Relaxed crystal structures

EuCrO3 (Pnma), relaxed in r2SCAN+U:
{"group": "Pnma", "cell": {"a": 5.426, "b": 7.685, "c": 5.371}, "sites": [["Eu", "4c", 0.0392, 0.25, 0.4958], ["Cr", "4a", 0, 0, 0], ["O", "4c", 0.4821, 0.25, 0.5754], ["O", "8d", 0.201, 0.5379, 0.7002]]}

SrCr2O4 (P21/m), relaxed in r2SCAN+U:
{"group": "P2_1/m", "cell": {"a": 5.125, "b": 5.907, "c": 6.02, "beta": 104.9}, "sites": [["Sr", "2e", 0.7029, 0.25, 0.5037], ["Cr", "2a", 0, 0, 0], ["Cr", "2e", 0.4888, 0.25, 0.9869], ["O", "4f", 0.3922, 0.0033, 0.188], ["O", "2e", 0.8764, 0.25, 0.1664], ["O", "2e", 0.1067, 0.25, 0.8152]]}

EuCr2O4 (P21/m), relaxed in r2SCAN+U:
{"group": "P2_1/m", "cell": {"a": 5.125, "b": 5.922, "c": 5.929, "beta": 105.13}, "sites": [["Eu", "2e", 0.701, 0.25, 0.5047], ["Cr", "2a", 0, 0, 0], ["Cr", "2e", 0.4886, 0.25, 0.9865], ["O", "4f", 0.3934, 0.0034, 0.1919], ["O", "2e", 0.8771, 0.25, 0.169], ["O", "2e", 0.1049, 0.25, 0.8123]]}

SrCr2O4 (P2/c), relaxed in r2SCAN+U:
{"group": "P2/c", "cell": {"a": 6, "b": 5.866, "c": 5.149, "beta": 103.63}, "sites": [["Sr", "2f", 0.5, 0.2945, 0.25], ["Cr", "2e", 0, 0.1269, 0.25], ["Cr", "2e", 0, 0.6304, 0.25], ["O", "4g", 0.1769, 0.1183, 0.9651], ["O", "4g", 0.1865, 0.6165, 0.9712]]}

EuCr2O4 (P2/c), relaxed in r2SCAN+U:
{"group": "P2/c", "cell": {"a": 5.934, "b": 5.863, "c": 5.148, "beta": 103.47}, "sites": [["Eu", "2f", 0.5, 0.2934, 0.25], ["Cr", "2e", 0, 0.1271, 0.25], ["Cr", "2e", 0, 0.6308, 0.25], ["O", "4g", 0.1802, 0.1178, 0.9651], ["O", "4g", 0.1883, 0.6162, 0.9702]]}

CaCr2O4 (P2/c), relaxed in r2SCAN+U:
{"group": "P2/c", "cell": {"a": 5.69, "b": 5.834, "c": 5.12, "beta": 105.75}, "sites": [["Ca", "2f", 0.5, 0.3141, 0.25], ["Cr", "2e", 0, 0.1256, 0.25], ["Cr", "2e", 0, 0.631, 0.25], ["O", "4g", 0.1885, 0.1211, 0.9759], ["O", "4g", 0.2012, 0.6155, 0.9782]]}

Ca2Cr5O10 (C2/m), relaxed in r2SCAN+U:
{"group": "C2/m", "cell": {"a": 5.03, "b": 14.691, "c": 5.708, "beta": 106.51}, "sites": [["Ca", "4h", 0, 0.1145, 0.5], ["Cr", "2a", 0, 0, 0], ["Cr", "4g", 0, 0.2012, 0], ["Cr", "4g", 0, 0.4011, 0], ["O", "4i", 0.7373, 0, 0.2045], ["O", "8j", 0.7263, 0.1986, 0.1833], ["O", "8j", 0.722, 0.3976, 0.1875]]}

Ca2Cr5O10 (P-1), relaxed in r2SCAN+U:
{"group": "P-1", "cell": {"a": 5.066, "b": 7.754, "c": 5.718, "alpha": 73.23, "beta": 80.55, "gamma": 70.84}, "sites": [["Ca", "2i", 0.1201, 0.2689, 0.4973], ["Cr", "1a", 0, 0, 0], ["Cr", "2i", 0.7951, 0.4017, 0.0066], ["Cr", "2i", 0.594, 0.7977, 0.0114], ["O", "2i", 0.8609, 0.5598, 0.2072], ["O", "2i", 0.652, 0.967, 0.1837], ["O", "2i", 0.0563, 0.1653, 0.1789], ["O", "2i", 0.4448, 0.3602, 0.185], ["O", "2i", 0.2397, 0.764, 0.1871]]}

PbCr2O4 (P2/c), relaxed in r2SCAN+U:
{"group": "P2/c", "cell": {"a": 6.113, "b": 5.904, "c": 5.142, "beta": 103.78}, "sites": [["Pb", "2f", 0.5, 0.2933, 0.25], ["Cr", "2e", 0, 0.1267, 0.25], ["Cr", "2e", 0, 0.6295, 0.25], ["O", "4g", 0.1752, 0.12, 0.9673], ["O", "4g", 0.177, 0.6199, 0.967]]}

Eu2Cr5O10 (P-1), relaxed in r2SCAN+U:
{"group": "P-1", "cell": {"a": 5.068, "b": 7.821, "c": 5.877, "alpha": 73.55, "beta": 80.4, "gamma": 70.95}, "sites": [["Eu", "2i", 0.1277, 0.2606, 0.4965], ["Cr", "1a", 0, 0, 0], ["Cr", "2i", 0.7971, 0.3989, 0.0032], ["Cr", "2i", 0.592, 0.7994, 0.0132], ["O", "2i", 0.8573, 0.5593, 0.2043], ["O", "2i", 0.6451, 0.9694, 0.188], ["O", "2i", 0.0553, 0.1642, 0.1797], ["O", "2i", 0.4424, 0.3624, 0.1789], ["O", "2i", 0.2384, 0.7628, 0.1912]]}

Eu2Cr5O10 (P-1), relaxed in r2SCAN:
{"group": "P-1", "cell": {"a": 5.046, "b": 7.798, "c": 5.882, "alpha": 73.35, "beta": 80.59, "gamma": 70.97}, "sites": [["Eu", "2i", 0.1278, 0.2604, 0.4966], ["Cr", "1a", 0, 0, 0], ["Cr", "2i", 0.7971, 0.3993, 0.003], ["Cr", "2i", 0.5928, 0.7966, 0.0129], ["O", "2i", 0.86, 0.557, 0.2042], ["O", "2i", 0.6429, 0.9686, 0.1862], ["O", "2i", 0.0545, 0.1636, 0.1797], ["O", "2i", 0.4455, 0.3626, 0.1815], ["O", "2i", 0.239, 0.7614, 0.1915]]}
